Relaxed surfaces of Ru2Li2Fe2O9 (Pbcn)

Miller indices refer to the conventional cell with roughly a = 8.7 Å, b = 5.0 Å, c = 13.8 Å. A slab's termination, or an adsorbate's site, needn't be the most stable one. Unless it was free, the lattice is the bulk crystal's, which may come from another functional.

A (101) slab (16 Fe, 16 Li, 72 O and 16 Ru atoms, net moment 4 μB), relaxed in r2SCAN:
120
Lattice="5.0127 0 0 0 16.2137 0 0 0 30.382" pbc="T T F"
O 3.308 12.268 7.309
O 4.144 3.973 7.393
Li 4.911 11.297 8.002
Li 2.513 3.07 8.13
O 0.836 13.157 8.415
O 1.664 5.014 8.47
O 0.828 2.221 8.599
O 1.648 10.408 8.587
Ru 0.059 4.078 8.83
Ru 2.422 12.208 8.84
Fe 4.956 14.451 9.297
Fe 2.529 6.337 9.382
O 4.262 0.025 9.624
O 3.63 2.827 9.642
O 4.331 5.787 9.572
O 3.177 8.146 9.607
O 3.839 10.989 9.585
O 3.203 13.865 9.559
Ru 0.056 1.728 10.28
Ru 2.398 9.88 10.293
Fe 4.834 7.458 10.414
Fe 2.638 15.486 10.472
O 0.731 3.524 10.657
O 1.718 11.617 10.728
O 1.739 0.887 10.912
O 0.739 9.023 10.886
O 0.906 14.53 10.919
O 1.55 6.386 10.984
Li 4.917 11.276 11.128
Li 2.551 3.153 11.176
Li 0.019 4.832 11.826
O 4.18 1.676 12.11
O 4.107 7.196 12.138
O 3.331 9.852 12.108
O 3.382 15.275 12.193
O 3.193 4.578 12.331
O 4.328 12.657 12.341
Li 2.506 12.084 12.362
Ru 0.072 14.459 12.635
Ru 2.435 6.399 12.693
Fe 2.527 0.789 12.787
Fe 4.963 8.916 12.782
O 1.697 2.464 13.336
O 1.629 8.003 13.318
O 1.056 5.193 13.39
O 0.847 10.589 13.355
O 1.451 13.288 13.374
O 0.889 16.056 13.383
Fe 4.999 1.652 13.865
Fe 2.489 9.638 13.963
Ru 2.506 4.04 14.095
Ru 0.004 12.16 14.134
Li 2.563 14.47 14.292
O 3.175 5.857 14.436
O 4.362 13.983 14.421
O 3.396 0.606 14.549
O 4.157 8.769 14.533
O 4.178 3.247 14.644
O 3.338 11.339 14.602
Li 4.969 5.444 14.903
Li 0.044 15.405 15.479
O 0.835 1.388 15.738
O 1.617 4.029 15.833
O 1.675 9.51 15.78
O 0.855 12.08 15.849
O 1.837 14.991 15.946
O 0.65 6.866 15.961
Li 2.45 6.378 16.09
Ru 5.008 8.689 16.248
Ru 2.506 0.595 16.287
Fe 2.524 11.211 16.419
Fe 0.013 2.983 16.517
O 3.316 2.171 17.046
O 4.124 4.793 16.999
O 3.562 7.561 17.008
O 4.166 10.26 17.027
O 3.957 15.656 16.992
O 3.383 12.846 17.064
Fe 2.486 3.846 17.595
Fe 0.05 11.933 17.6
Ru 4.941 6.39 17.747
Ru 2.578 14.45 17.689
O 0.684 8.192 18.041
Li 2.507 8.765 18.02
O 1.82 0.057 18.051
O 1.631 5.574 18.189
O 0.906 13.653 18.243
O 0.832 2.959 18.272
O 1.682 10.997 18.274
Li 4.994 16.017 18.556
Li 2.462 1.482 19.206
Li 0.096 9.573 19.254
O 3.463 14.463 19.398
O 3.273 3.749 19.47
O 4.107 6.319 19.463
O 4.274 11.826 19.496
O 4.282 1.111 19.725
O 3.295 9.232 19.654
Fe 2.374 5.363 19.91
Fe 0.179 13.391 19.968
Ru 4.956 2.907 20.102
Ru 2.615 10.968 20.089
O 1.383 1.808 20.74
O 0.751 4.61 20.758
O 1.81 6.984 20.823
O 1.174 9.859 20.797
O 1.835 12.703 20.775
O 0.682 15.062 20.81
Fe 2.483 14.512 21
Fe 0.057 6.398 21.085
Ru 2.591 8.641 21.542
Ru 4.953 0.558 21.552
O 4.185 2.414 21.783
O 3.365 10.441 21.795
O 3.349 15.835 21.912
O 4.176 7.692 21.967
Li 2.5 1.566 22.252
Li 0.102 9.552 22.38
O 0.869 0.662 22.989
O 1.705 8.581 23.073

A (101) slab (16 Fe, 16 Li, 72 O and 16 Ru atoms), relaxed in r2SCAN:
120
Lattice="5.0127 0 0 0 16.2137 0 0 0 28.4135" pbc="T T F"
O 1.484 0.392 7.411
O 1.015 8.5 7.43
O 0.906 3.042 7.695
Li 0.091 4.97 7.684
O 1.756 5.853 7.692
O 1.602 11.151 7.706
Li 2.41 13.033 7.727
O 0.747 13.948 7.689
Ru 0.063 15.697 8.12
Fe 2.303 1.885 8.199
Ru 2.435 7.608 8.157
Fe 0.192 10.027 8.163
O 4.055 1.092 8.516
O 3.467 9.21 8.47
O 3.954 6.345 8.647
O 3.555 14.452 8.638
O 3.318 3.639 8.677
O 4.173 11.756 8.681
Fe 4.959 2.766 9.245
Fe 2.552 10.807 9.278
Ru 2.537 5.202 9.39
Ru 4.967 13.312 9.394
O 1.836 7.087 9.836
O 0.648 15.217 9.818
O 0.907 9.888 9.942
O 1.545 1.747 9.973
O 0.805 4.485 9.976
O 1.682 12.596 9.985
Li 5.002 6.651 10.204
Li 2.506 14.762 10.215
Li 4.989 0.407 10.958
O 4.16 2.527 11.076
O 3.355 10.66 11.102
O 3.376 5.206 11.165
O 4.137 13.282 11.152
O 4.318 8.01 11.347
O 3.196 16.137 11.341
Li 2.542 7.417 11.589
Ru 0.001 9.828 11.618
Ru 2.492 1.751 11.67
Fe 5.006 4.203 11.753
Fe 2.484 12.304 11.751
O 1.674 3.348 12.33
O 1.094 0.581 12.433
O 0.877 5.961 12.378
O 1.415 8.679 12.401
O 0.845 11.418 12.389
O 1.687 14.04 12.378
Fe 4.996 13.224 12.904
Fe 2.498 4.963 13.017
Ru 0.009 7.529 13.148
Ru 2.512 15.615 13.121
O 3.238 1.218 13.415
O 4.304 9.346 13.403
Li 2.506 9.844 13.354
O 4.194 4.127 13.536
O 3.364 12.169 13.545
O 3.319 6.711 13.595
O 4.192 14.827 13.661
Li 0 0.818 13.953
Li 0 10.761 14.461
O 1.694 4.868 14.819
O 0.821 12.965 14.753
O 0.818 7.452 14.878
O 1.649 15.623 14.868
O 0.709 2.232 15.01
O 1.775 10.36 14.998
Li 2.506 1.735 15.06
Ru 5.004 4.049 15.265
Ru 2.501 12.177 15.293
Fe 2.515 6.615 15.396
Fe 0.017 14.568 15.509
O 4.168 0.161 16.025
O 3.598 2.9 16.012
O 4.135 5.617 16.035
O 3.919 10.998 15.981
O 3.325 13.752 16.035
O 3.338 8.231 16.084
Fe 0.007 7.376 16.661
Ru 2.521 9.828 16.744
Fe 2.529 15.488 16.662
Ru 5.012 1.751 16.796
Li 2.471 4.162 16.824
O 0.694 3.569 17.067
O 1.817 11.655 17.073
O 1.636 6.373 17.249
O 1.658 0.919 17.311
O 0.853 9.051 17.338
O 0.875 14.51 17.262
Li 0.024 11.171 17.456
Li 0.011 4.927 18.21
Li 2.506 13.03 18.198
O 4.208 7.093 18.438
O 3.468 9.831 18.44
O 3.331 15.197 18.429
O 4.106 1.69 18.472
O 3.177 4.492 18.577
O 4.365 12.575 18.596
Ru 2.476 6.376 19.023
Ru 0.046 14.48 19.02
Fe 2.461 0.771 19.136
Fe 0.054 8.812 19.168
O 1.695 7.94 19.736
O 0.84 16.037 19.733
O 1.058 5.233 19.766
O 1.458 13.34 19.775
O 1.546 2.368 19.943
O 0.958 10.487 19.897
Fe 2.71 9.694 20.214
Fe 4.821 1.552 20.251
Ru 2.578 3.971 20.256
Ru 4.95 12.095 20.294
O 3.411 0.427 20.708
O 3.257 5.726 20.722
Li 4.922 6.608 20.729
O 4.107 8.537 20.718
O 4.265 13.845 20.724
Li 2.602 14.76 20.687
O 3.997 3.079 20.983
O 3.529 11.186 21.003

A (100) slab (16 Fe, 16 Li, 72 O and 16 Ru atoms), relaxed in r2SCAN:
120
Lattice="5.0127 0 0 0 13.7015 0 0 0 30.3549" pbc="T T F"
O 1.532 1.067 7.24
O 3.48 7.918 7.241
O 1.322 5.705 7.255
O 3.691 12.556 7.255
O 3.089 3.461 7.367
Li 4.885 4.118 7.391
O 1.924 10.312 7.367
Li 0.127 10.969 7.391
Fe 0.025 0.093 7.477
Fe 4.987 6.944 7.477
Ru 2.433 2.052 8.57
O 0.994 3.391 8.645
Ru 2.359 4.804 8.617
O 4.074 5.723 8.645
Ru 2.579 8.903 8.57
O 4.019 10.242 8.645
Ru 2.654 11.655 8.617
O 0.938 12.574 8.645
O 4.154 1.164 8.709
O 0.859 8.015 8.709
O 3.135 3.436 9.83
O 1.877 10.287 9.83
O 1.643 1.104 10.128
Li 4.924 2.862 10.103
O 1.605 5.789 10.103
O 3.37 7.955 10.128
Li 0.089 9.713 10.103
O 3.407 12.64 10.103
Fe 4.954 6.778 10.197
Fe 0.059 13.629 10.197
O 4.17 1.118 11.544
Li 2.495 2.946 11.532
Fe 2.459 6.808 11.541
O 0.843 7.969 11.544
Li 2.518 9.797 11.532
Fe 2.553 13.658 11.541
O 4.138 5.758 11.584
O 0.875 12.609 11.584
O 0.687 3.402 11.782
O 4.325 10.252 11.782
O 1.692 1.074 12.992
Ru 0.014 2.028 13.044
O 3.594 3.394 13.015
Ru 4.994 4.786 12.99
O 1.656 5.75 13.02
O 3.32 7.925 12.992
Ru 4.999 8.879 13.044
O 1.418 10.245 13.015
Ru 0.019 11.637 12.99
O 3.356 12.6 13.02
O 0.706 3.425 14.235
O 4.306 10.276 14.235
Fe 2.513 0.028 14.441
Li 2.507 3.956 14.442
Fe 2.499 6.879 14.441
Li 2.505 10.807 14.442
O 4.209 1.038 14.46
O 4.125 5.699 14.482
O 0.803 7.888 14.46
O 0.887 12.55 14.482
Fe 0.007 0.028 15.914
O 1.703 1.038 15.895
Li 0.001 3.956 15.912
O 1.619 5.699 15.873
Fe 5.006 6.879 15.914
O 3.31 7.888 15.895
Li 5.012 10.807 15.912
O 3.393 12.55 15.873
O 3.212 3.425 16.12
O 1.8 10.276 16.12
Ru 2.52 2.028 17.311
O 1.088 3.394 17.34
O 4.163 5.75 17.335
Ru 2.493 8.879 17.311
O 3.925 10.245 17.34
O 0.85 12.6 17.335
O 4.199 1.074 17.363
Ru 2.487 4.786 17.365
O 0.814 7.925 17.363
Ru 2.525 11.637 17.365
O 3.194 3.402 18.573
O 1.819 10.252 18.573
O 1.663 1.118 18.811
Li 5.001 2.946 18.823
O 1.631 5.758 18.771
Fe 4.966 6.808 18.814
O 3.349 7.969 18.811
Li 0.012 9.797 18.823
O 3.381 12.609 18.771
Fe 0.047 13.658 18.814
O 4.149 1.104 20.227
Fe 2.448 6.778 20.158
O 0.863 7.955 20.227
Fe 2.565 13.629 20.158
Li 2.418 2.862 20.252
O 4.112 5.789 20.252
Li 2.595 9.713 20.252
O 0.901 12.64 20.252
O 0.629 3.436 20.525
O 4.384 10.287 20.525
O 1.648 1.164 21.646
O 3.365 8.015 21.646
O 3.5 3.391 21.71
Ru 4.865 4.804 21.738
O 1.568 5.723 21.71
O 1.512 10.242 21.71
Ru 0.147 11.655 21.738
O 3.445 12.574 21.71
Ru 4.94 2.052 21.785
Ru 0.073 8.903 21.785
Fe 2.532 0.093 22.878
Fe 2.481 6.944 22.878
O 0.582 3.461 22.988
Li 2.379 4.118 22.964
O 4.43 10.312 22.988
Li 2.634 10.969 22.964
O 4.039 1.067 23.114
O 3.828 5.705 23.1
O 0.974 7.918 23.114
O 1.185 12.556 23.1

A (102) slab (16 Fe, 16 Li, 72 O and 16 Ru atoms, net moment 3.4 μB), relaxed in r2SCAN:
120
Lattice="5.0127 0 0 0 22.0984 0 0 0 25.2184" pbc="T T F"
O 1.357 21.275 7.22
O 3.379 3.27 7.279
O 1.557 14.209 7.269
O 0.481 10.988 7.398
Li 2.003 12.354 7.675
Li 2.379 0.669 7.869
O 4.008 15.653 7.943
O 4.192 0.385 8.028
O 0.995 4.675 7.962
O 0.598 18.902 8.1
O 4.422 8.003 8.152
Li 4.909 13.877 8.32
Ru 0.016 20.925 8.293
Li 4.834 2.188 8.389
Fe 0.061 6.115 8.423
Fe 4.939 17.15 8.418
Ru 0.155 9.711 8.493
Ru 2.495 3.821 8.708
Ru 2.449 14.877 8.706
O 3.312 5.646 8.79
O 1.667 16.649 8.899
O 1.831 9.065 9.02
O 3.226 13.057 8.994
O 3.255 20.149 9.018
O 1.719 2.038 9.066
Fe 2.258 18.582 9.067
Fe 2.685 7.379 9.259
O 1.064 13.981 9.845
O 3.891 2.973 9.859
O 3.963 17.71 9.928
O 0.978 6.714 9.967
O 4.217 10.264 9.977
O 0.79 21.325 9.958
O 3.219 14.94 10.622
O 1.771 3.928 10.677
O 1.722 11.389 10.801
O 1.569 18.868 10.813
Fe 2.507 20.757 10.794
O 3.3 0.394 10.869
Ru 2.474 2.162 10.94
O 3.474 7.87 10.865
Ru 2.516 13.174 10.893
Fe 2.568 9.643 11.013
Li 5.001 3.672 11.223
Li 2.44 16.565 11.221
Li 5.007 14.702 11.265
Ru 4.882 18.294 11.51
Ru 0.117 7.221 11.615
O 0.89 8.993 11.719
Fe 0.068 10.859 11.681
O 4.178 12.586 11.726
O 4.091 20.021 11.691
Fe 5.002 21.885 11.674
O 0.815 1.55 11.757
O 0.596 16.455 11.785
O 4.418 5.412 11.861
Li 2.597 4.888 12.067
O 1.596 13.675 12.546
O 3.396 2.721 12.607
O 1.548 6.371 12.642
O 3.464 17.422 12.576
O 1.617 21.071 12.612
O 3.417 10.117 12.673
Li 2.416 18.904 13.152
O 4.416 7.337 13.434
O 0.594 18.38 13.357
O 4.198 0.143 13.461
Fe 0.011 1.907 13.545
O 0.922 3.771 13.527
O 0.835 11.206 13.492
Fe 4.944 12.933 13.537
O 4.123 14.799 13.499
Ru 4.895 16.571 13.603
Ru 0.131 5.498 13.709
Li 2.572 7.228 13.997
Li 0.006 9.09 13.953
Li 0.012 20.12 13.996
Fe 2.445 14.15 14.205
O 1.713 1.299 14.349
Ru 2.496 10.618 14.325
Ru 2.538 21.63 14.278
Fe 2.506 3.035 14.424
O 3.444 4.924 14.405
O 3.291 12.403 14.417
O 1.539 15.922 14.353
O 3.242 19.864 14.541
O 1.794 8.852 14.597
O 0.796 13.528 15.241
O 4.222 2.467 15.26
O 1.05 6.083 15.29
O 4.035 17.078 15.251
O 3.948 9.811 15.373
O 1.121 20.819 15.36
Fe 2.327 16.413 15.96
O 1.758 3.643 16.2
Fe 2.754 5.21 16.151
O 1.787 10.735 16.225
O 3.181 14.727 16.199
O 3.294 21.754 16.152
O 3.346 7.143 16.32
O 1.701 18.146 16.428
Ru 2.564 8.915 16.513
Ru 2.517 19.972 16.51
Ru 4.858 14.081 16.725
Fe 0.074 6.642 16.801
Fe 4.951 17.677 16.795
Li 0.179 21.604 16.83
Ru 4.997 2.867 16.925
Li 0.104 9.915 16.899
O 4.415 4.89 17.118
O 0.591 15.789 17.066
O 0.821 1.308 17.191
Li 2.634 1.025 17.349
O 1.004 8.139 17.275
O 4.018 19.117 17.256
Li 3.01 11.438 17.543
O 4.532 12.804 17.82
O 3.456 9.583 17.949
O 1.634 20.522 17.939
O 3.655 2.517 17.999

A (010) slab (24 Fe, 24 Li, 108 O and 24 Ru atoms), relaxed in r2SCAN:
180
Lattice="8.669 0 0 0 13.7015 0 0 0 29.7716" pbc="T T F"
O 0 10.276 7.217
O 7.27 7.873 7.849
O 1.401 12.677 7.848
O 7.406 3.373 7.946
O 1.263 3.477 7.946
O 4.217 7.773 7.876
O 1.573 7.928 7.935
O 7.098 12.625 7.934
O 4.452 12.778 7.876
Li 2.902 9.582 8.521
Li 5.766 10.97 8.52
Fe 5.811 7.128 8.646
Ru 8.663 8.894 8.551
Ru 0.007 11.658 8.551
Fe 2.859 13.423 8.645
Ru 8.577 2.097 8.708
Ru 0.093 4.753 8.708
Fe 2.857 6.911 8.678
Fe 5.813 13.64 8.678
Li 2.746 2.622 8.758
Li 5.921 4.227 8.757
O 4.353 1.121 9.325
O 4.316 5.729 9.325
O 1.251 10.297 9.271
O 7.419 10.254 9.271
O 1.498 1.135 9.406
O 7.171 5.715 9.405
O 7.129 1.037 9.47
O 1.541 5.813 9.469
O 4.335 10.276 9.698
O 0 3.425 10.089
O 0.026 7.946 10.32
O 5.786 7.945 10.348
O 2.876 8.004 10.338
O 5.793 12.547 10.338
O 2.884 12.607 10.348
O 8.643 12.606 10.32
O 3.11 3.399 10.382
O 5.559 3.451 10.382
Ru 4.376 2.036 11.082
Ru 4.292 4.814 11.082
Fe 7.262 6.89 11.103
Li 1.428 9.813 11.073
Li 7.241 10.738 11.071
Fe 1.407 13.662 11.103
Fe 7.233 0.018 11.153
Li 1.487 2.836 11.185
Li 7.182 4.012 11.184
Fe 1.436 6.832 11.153
Ru 4.361 8.912 11.158
Ru 4.309 11.64 11.158
O 0.023 1.122 11.933
O 2.874 1.126 11.946
O 5.781 1.065 11.94
O 5.794 5.724 11.946
O 8.646 5.728 11.933
O 2.888 5.786 11.94
O 3.104 10.261 11.861
O 5.565 10.291 11.861
O 0 10.276 12.224
O 4.334 3.425 12.495
O 4.32 7.941 12.827
O 7.232 7.898 12.813
O 1.466 7.961 12.792
O 4.349 12.611 12.827
O 7.203 12.591 12.791
O 1.437 12.654 12.813
O 1.229 3.412 12.941
O 7.44 3.438 12.941
Fe 5.771 0.068 13.646
Ru 8.64 2.045 13.642
Li 2.925 2.899 13.626
Li 5.744 3.953 13.626
Ru 0.029 4.806 13.641
Fe 2.898 6.783 13.645
Fe 5.784 6.887 13.607
Ru 8.644 8.895 13.632
Ru 0.025 11.657 13.632
Fe 2.885 13.665 13.607
Li 2.891 9.704 13.65
Li 5.778 10.849 13.65
O 1.222 10.265 14.34
O 7.447 10.287 14.34
O 4.31 1.106 14.443
O 4.359 5.745 14.443
O 1.463 1.123 14.493
O 7.224 1.059 14.462
O 7.206 5.728 14.493
O 1.444 5.792 14.462
O 4.334 10.276 14.721
O 0 3.425 15.05
O 5.779 7.91 15.31
O 0.025 7.957 15.329
O 2.871 7.974 15.278
O 2.89 12.642 15.309
O 5.797 12.579 15.278
O 8.644 12.596 15.328
O 3.112 3.415 15.432
O 5.557 3.436 15.431
Ru 4.36 2.044 16.139
Li 1.443 2.853 16.122
Li 7.225 3.997 16.122
Ru 4.309 4.807 16.139
Fe 7.232 6.919 16.126
Ru 4.363 8.896 16.13
Li 1.409 9.748 16.146
Li 7.259 10.802 16.146
Ru 4.305 11.657 16.13
Fe 1.436 13.633 16.126
Fe 7.219 0.036 16.164
Fe 1.449 6.815 16.164
O 3.105 10.263 16.83
O 5.563 10.289 16.83
O 0.015 1.09 16.945
O 8.654 5.761 16.945
O 5.771 1.048 16.959
O 2.868 1.11 16.98
O 5.801 5.74 16.98
O 2.898 5.803 16.959
O 0 10.276 17.277
O 4.334 3.425 17.548
O 7.223 7.916 17.831
O 1.46 7.977 17.826
O 4.312 7.973 17.839
O 1.446 12.636 17.831
O 4.357 12.579 17.838
O 7.209 12.575 17.826
O 1.23 3.411 17.911
O 7.439 3.441 17.911
Ru 8.643 2.061 18.613
Ru 0.026 4.79 18.614
Fe 5.77 6.87 18.619
Li 2.848 9.689 18.587
Li 5.822 10.866 18.587
Fe 2.899 13.683 18.618
Fe 5.741 0.04 18.669
Li 2.906 2.964 18.7
Li 5.762 3.888 18.699
Fe 2.928 6.811 18.668
Ru 8.627 8.888 18.689
Ru 0.042 11.665 18.689
O 7.218 1.095 19.423
O 1.459 1.154 19.434
O 7.211 5.697 19.433
O 1.451 5.757 19.423
O 1.224 10.25 19.39
O 7.445 10.302 19.39
O 4.309 1.096 19.452
O 4.361 5.756 19.451
O 4.335 10.277 19.682
O 0 3.425 20.074
O 5.876 7.889 20.303
O 2.794 12.664 20.302
O 2.836 7.986 20.367
O 8.651 7.973 20.447
O 0.018 12.58 20.446
O 5.833 12.567 20.366
O 3.085 3.447 20.501
O 5.585 3.405 20.5
Li 1.587 9.475 21.015
Li 7.08 11.079 21.013
Fe 1.478 0.061 21.094
Fe 7.194 0.279 21.126
Fe 1.477 6.574 21.126
Fe 7.191 6.791 21.094
Ru 4.427 8.948 21.064
Ru 4.242 11.604 21.063
Ru 4.342 2.043 21.221
Ru 4.329 4.808 21.221
Li 1.432 2.732 21.251
Li 7.236 4.119 21.25
O 2.763 1.077 21.837
O 5.907 5.773 21.837
O 5.597 10.225 21.826
O 3.072 10.328 21.826
O 0.118 0.924 21.896
O 5.736 1.025 21.923
O 2.935 5.828 21.923
O 8.552 5.929 21.895
O 4.335 3.426 22.554

A (201) slab (24 Fe, 24 Li, 108 O and 24 Ru atoms), relaxed in r2SCAN:
180
Lattice="5.0127 0 0 0 28.7416 0 0 0 28.9347" pbc="T T F"
O 1.734 3.801 7.315
O 4.153 18.185 7.365
Li 0.115 2.68 7.729
Li 2.552 17.029 7.765
O 3.336 1.651 8.077
O 0.751 16.014 8.081
O 4.204 4.377 8.63
O 4.035 13.7 8.702
O 1.629 18.726 8.667
O 1.6 28.095 8.661
Ru 2.615 3.328 8.784
Ru 0.041 17.683 8.812
Fe 2.553 12.772 9.15
Fe 0.105 27.216 9.124
O 1.151 2.036 9.208
O 3.598 16.389 9.245
O 1.058 11.67 9.315
O 3.73 25.947 9.332
Ru 2.545 0.723 9.601
Ru 4.998 15.072 9.615
Fe 0.113 5.41 9.775
O 1.85 4.755 9.896
Fe 2.54 19.691 9.87
Li 0.104 24.48 9.9
O 4.304 19.086 10.011
O 4.231 28.567 10.048
O 4.376 9.385 10.087
O 1.674 14.172 10.061
O 1.882 23.813 10.097
Li 2.587 8.762 10.224
O 3.274 2.314 10.469
O 0.734 16.658 10.477
O 0.9 7.066 10.552
O 3.259 21.385 10.586
O 0.977 26.365 10.618
O 3.405 11.986 10.688
Li 0.051 1.85 10.751
Ru 0.1 11.104 10.808
Li 2.516 16.175 10.807
Ru 2.678 25.488 10.863
Fe 2.455 5.962 11.239
Fe 4.88 20.484 11.225
O 1.469 9.744 11.276
O 3.986 24.073 11.3
O 1.672 0.237 11.389
O 4.187 5.056 11.388
O 4.138 14.571 11.374
O 1.558 19.397 11.463
Ru 0.028 8.477 11.683
Ru 2.489 22.837 11.66
Fe 2.514 13.487 11.762
Fe 0.069 27.881 11.76
O 3.327 7.536 11.909
Li 0.008 17.578 11.902
O 0.797 21.942 12.016
O 3.424 26.843 12.007
O 0.888 12.408 12.061
Li 2.519 2.289 12.175
O 0.697 2.874 12.294
O 3.174 17.284 12.303
O 4.364 10.126 12.437
O 1.864 24.514 12.445
Li 2.562 10.685 12.494
O 4.167 0.62 12.76
O 1.675 5.439 12.843
O 1.693 14.969 12.763
O 4.117 19.854 12.824
Li 0.053 24.133 12.831
Ru 4.982 4.522 13.045
Fe 4.998 14.056 13.017
Ru 2.435 18.925 13.121
Fe 2.547 28.259 13.067
O 0.847 7.933 13.367
O 3.406 12.861 13.391
O 3.345 22.385 13.413
O 0.87 27.29 13.404
O 3.573 3.244 13.46
O 1.046 17.614 13.502
Fe 2.52 7.032 13.811
Ru 0 1.931 13.9
Li 0.035 11.223 13.851
Ru 2.502 16.303 13.874
Fe 4.969 21.346 13.879
O 1.673 1.028 14.139
O 4.135 5.898 14.152
O 4.174 15.407 14.182
O 1.619 20.32 14.155
Li 2.532 24.585 14.217
O 1.84 10.757 14.259
O 4.34 25.115 14.282
O 0.673 3.627 14.652
Li 2.481 4.156 14.717
O 3.173 17.985 14.675
O 3.394 8.422 14.78
O 0.839 13.335 14.752
O 0.878 22.843 14.783
O 3.34 27.713 14.795
Ru 0 26.811 15.035
Fe 0.044 7.395 15.055
Ru 2.51 12.438 15.06
Li 4.978 17.518 15.084
Fe 2.493 21.709 15.124
O 3.966 11.127 15.433
O 4.143 1.451 15.531
O 1.668 6.356 15.522
O 1.607 15.881 15.543
O 1.439 25.498 15.475
O 4.166 20.808 15.568
Ru 2.578 9.817 15.813
Fe 2.466 0.483 15.868
Fe 0.015 14.686 15.918
Ru 0.031 24.22 15.89
Li 4.96 4.608 16.103
O 0.896 8.888 16.111
O 3.338 23.303 16.092
O 3.32 13.773 16.172
O 0.846 28.121 16.175
Li 2.451 18.056 16.441
O 3.149 4.227 16.49
O 0.648 18.615 16.497
O 1.838 11.458 16.632
O 4.316 25.868 16.641
Li 2.494 26.453 16.759
O 1.589 1.899 16.927
O 4.216 6.799 16.919
O 4.125 16.334 16.874
Li 5.005 11.164 17.033
O 1.685 21.206 17.026
Fe 4.943 0.861 17.174
Fe 2.499 15.254 17.173
Ru 2.524 5.904 17.275
Ru 4.985 20.264 17.251
O 3.455 9.344 17.471
O 0.825 23.686 17.547
O 3.341 28.504 17.546
O 1.027 4.669 17.635
O 0.875 14.171 17.561
Fe 0.133 8.258 17.71
O 3.544 18.998 17.659
Fe 2.557 22.78 17.696
Ru 2.335 3.253 18.072
Li 2.497 12.567 18.128
Ru 4.912 17.638 18.127
O 1.607 16.756 18.246
Li 4.962 26.892 18.183
O 4.035 2.377 18.317
O 1.754 7.357 18.349
O 4.113 21.675 18.383
O 4.278 12.084 18.458
O 1.739 26.427 18.466
Li 2.426 19.979 18.711
O 3.131 4.929 18.838
O 0.636 19.356 18.848
O 0.782 0.175 18.887
O 0.709 9.656 18.924
O 3.339 14.569 18.873
Li 4.908 4.261 19.034
O 3.163 23.986 19.039
Fe 2.472 9.05 19.065
Fe 4.9 23.332 19.16
Ru 0.015 13.67 19.32
Ru 2.467 28.019 19.334
O 1.282 2.795 19.603
O 3.954 17.071 19.619
O 1.415 12.352 19.69
O 3.862 26.706 19.727
Fe 4.908 1.526 19.811
Fe 2.459 15.969 19.785
Ru 4.972 11.058 20.122
O 0.978 15.042 20.233
Ru 2.398 25.413 20.15
O 3.413 0.647 20.273
O 3.384 10.016 20.268
O 0.809 24.365 20.304
O 4.262 12.727 20.854
O 1.677 27.091 20.858
Li 2.461 11.712 21.169
Li 4.898 26.061 21.206
O 0.86 10.556 21.57
O 3.279 24.941 21.62
